Relaxed surfaces of BeSb2 (C2/c)

Miller indices refer to the conventional cell with roughly a = 11.7 Å, b = 11.7 Å, c = 9.3 Å, beta = 108.4°. A slab's termination, or an adsorbate's site, needn't be the most stable one. Unless it was free, the lattice is the bulk crystal's, which may come from another functional.

A (11-1) slab (16 Be and 32 Sb atoms), relaxed in r2SCAN+rVV10:
48
Lattice="8.3952 0 0 -2.0926 10.8246 0 0 0 25.6347" pbc="T T F"
Sb 2.093 2.601 6.905
Sb 0.158 5.847 6.926
Sb 4.049 5.849 6.933
Be 2.097 9.628 7.786
Be 6.303 9.588 7.816
Be 6.303 2.44 7.86
Sb 0.014 8.467 7.94
Sb -0.066 1.165 8.022
Sb 4.263 1.191 8.015
Sb 4.188 8.466 7.979
Be 2.099 4.783 8.058
Sb 6.305 4.778 8.264
Sb 2.093 5.091 10.449
Be 6.308 4.964 10.675
Sb 0.175 8.643 10.802
Sb 4.039 8.614 10.836
Sb 0.002 1.15 10.863
Sb 4.207 1.167 10.866
Be 6.315 0.127 11.533
Be 2.091 0.152 11.538
Be 2.093 7.273 11.499
Sb -0.139 3.856 11.657
Sb 4.345 3.88 11.659
Sb 6.318 7.181 11.696
Sb 2.086 7.478 13.939
Sb 0.149 10.803 13.978
Sb 4.059 10.779 13.976
Be 0.011 3.682 14.097
Be 4.183 3.707 14.102
Be 6.311 7.386 14.135
Sb 2.1 2.684 14.772
Sb 6.291 2.667 14.769
Sb -0.166 6.016 14.833
Sb 4.365 6.045 14.799
Be 2.096 9.695 14.96
Sb 6.312 9.568 15.185
Sb 2.1 9.881 17.371
Sb 6.234 2.643 17.62
Sb 2.168 2.67 17.613
Be 6.305 9.876 17.577
Sb -0.004 6.192 17.694
Sb 4.216 6.193 17.655
Be 4.194 1.394 17.774
Be 6.308 5.031 17.848
Be 2.102 5.071 17.819
Sb 0.009 1.233 18.73
Sb -0.149 8.812 18.709
Sb 4.355 8.81 18.702

A (11-2) slab (24 Be and 48 Sb atoms), relaxed in r2SCAN+rVV10:
72
Lattice="8.3952 0 0 -2.0895 17.13 0 0 0 26.8522" pbc="T T F"
Sb 5.71 13.222 7.129
Sb 2.774 13.221 7.17
Sb 2.22 0.445 7.641
Be 2.173 11.007 7.953
Be 6.213 11.021 7.987
Sb 5.446 2.888 8.272
Be 6.383 0.724 8.493
Be 3.001 2.578 8.464
Sb 4.193 9.851 8.542
Sb -0.001 10.06 8.479
Sb 4.065 7.056 8.631
Sb 0.093 7.203 8.558
Sb -2.047 17.053 9.383
Sb 2.223 17.084 9.488
Sb 2.215 14.132 9.745
Sb 6.27 14.22 9.697
Be 2.045 6.663 10.014
Sb 2.115 4.192 10.054
Be 6.236 4.104 10.24
Sb 6.311 6.547 10.274
Be 0 13.629 10.717
Be 4.274 13.615 10.903
Sb 0.181 11.204 11.074
Sb 4.05 11.162 11.085
Sb -0.176 3.191 11.385
Sb 4.326 3.253 11.581
Be 0.077 0.774 11.693
Be 4.174 0.803 11.779
Sb 2.054 7.815 12.152
Be 2.099 10.247 12.261
Be 6.322 7.71 12.388
Sb 6.32 10.169 12.451
Sb 6.339 0.105 12.691
Sb 2.112 0.181 12.868
Sb 0.16 14.489 13.047
Sb 4.077 14.452 13.155
Sb 4.328 7.155 13.697
Sb -0.15 7.117 13.805
Sb -0.013 4.295 13.984
Sb 4.155 4.371 14.161
Sb 2.085 11.438 14.401
Be 2.083 13.896 14.464
Be 6.305 11.36 14.591
Sb 6.35 13.792 14.7
Be 6.32 3.673 15.074
Be 2.022 3.702 15.16
Sb 6.168 1.224 15.272
Sb 2.275 1.285 15.467
Sb -0.172 10.403 15.778
Sb 4.355 10.444 15.767
Be 4.131 7.991 15.949
Be 0.01 7.977 16.136
Be 4.259 0.372 16.612
Sb 2.093 15.06 16.578
Sb -0.016 0.284 16.798
Be 6.359 14.944 16.838
Sb 6.189 7.475 17.107
Sb 2.135 7.386 17.155
Sb 6.181 4.523 17.364
Sb 2.057 4.554 17.469
Sb 4.339 14.551 18.222
Sb 4.212 11.755 18.311
Sb -0.084 14.403 18.294
Be 7.493 1.898 18.388
Be 4.112 3.752 18.359
Sb 0.01 11.546 18.374
Sb 5.049 1.588 18.58
Be 2.192 10.586 18.865
Be 6.232 10.599 18.899
Sb -0.121 4.032 19.211
Sb 2.695 8.385 19.723
Sb 5.63 8.385 19.683

A (111) slab (16 Be and 32 Sb atoms), relaxed in r2SCAN+rVV10 with the first 18 atoms held:
48
Lattice="8.3952 0 0 -2.0989 13.6939 0 0 0 24.5558" pbc="T T F"
Be 6.3 8.372 10.256
Sb 2.084 8.506 10.387
Sb 2.097 0.874 11.078
Sb 6.286 0.858 11.06
Sb 4.028 11.738 11.243
Sb 0.16 11.759 11.261
Sb -0.164 4.091 11.915
Sb 4.354 4.105 11.938
Be 0.002 1.644 11.999
Be 4.182 1.66 12.019
Sb 6.304 7.563 12.536
Be 2.087 7.676 12.683
Be 6.302 5.187 12.963
Sb 2.085 5.3 13.11
Be -0.009 11.218 13.647
Be 4.207 11.202 13.627
Sb 0.158 8.772 13.732
Sb 4.035 8.757 13.708
Sb 0.129 0.375 6.927
Sb 1.254 11.692 7.84
Be 4.145 0.22 7.866
Be -1.153 12.103 8.057
Sb 6.232 1.386 8.27
Sb 2.227 1.617 8.345
Be 6.295 3.776 8.676
Be 2.083 3.968 8.777
Sb -0.156 7.724 8.826
Sb 4.352 7.715 8.861
Sb -0.052 4.927 9.176
Sb 4.232 4.917 9.202
Sb 6.305 10.789 9.849
Be 2.108 10.9 9.953
Sb -0.045 1.091 14.383
Sb 4.243 1.137 14.416
Sb 2.142 11.986 14.614
Sb 6.258 11.956 14.589
Be 6.32 2.06 15.163
Sb 6.334 4.446 15.284
Be 2.061 4.427 15.376
Sb 2.07 2.015 16.003
Sb 4.174 7.893 16.437
Sb 0.015 8.14 16.489
Sb 4.016 5.114 16.757
Sb 0.186 5.302 16.788
Be 6.206 9.115 16.812
Be 2.191 9.17 16.872
Sb 5.701 11.431 17.297
Sb 2.761 11.478 17.314
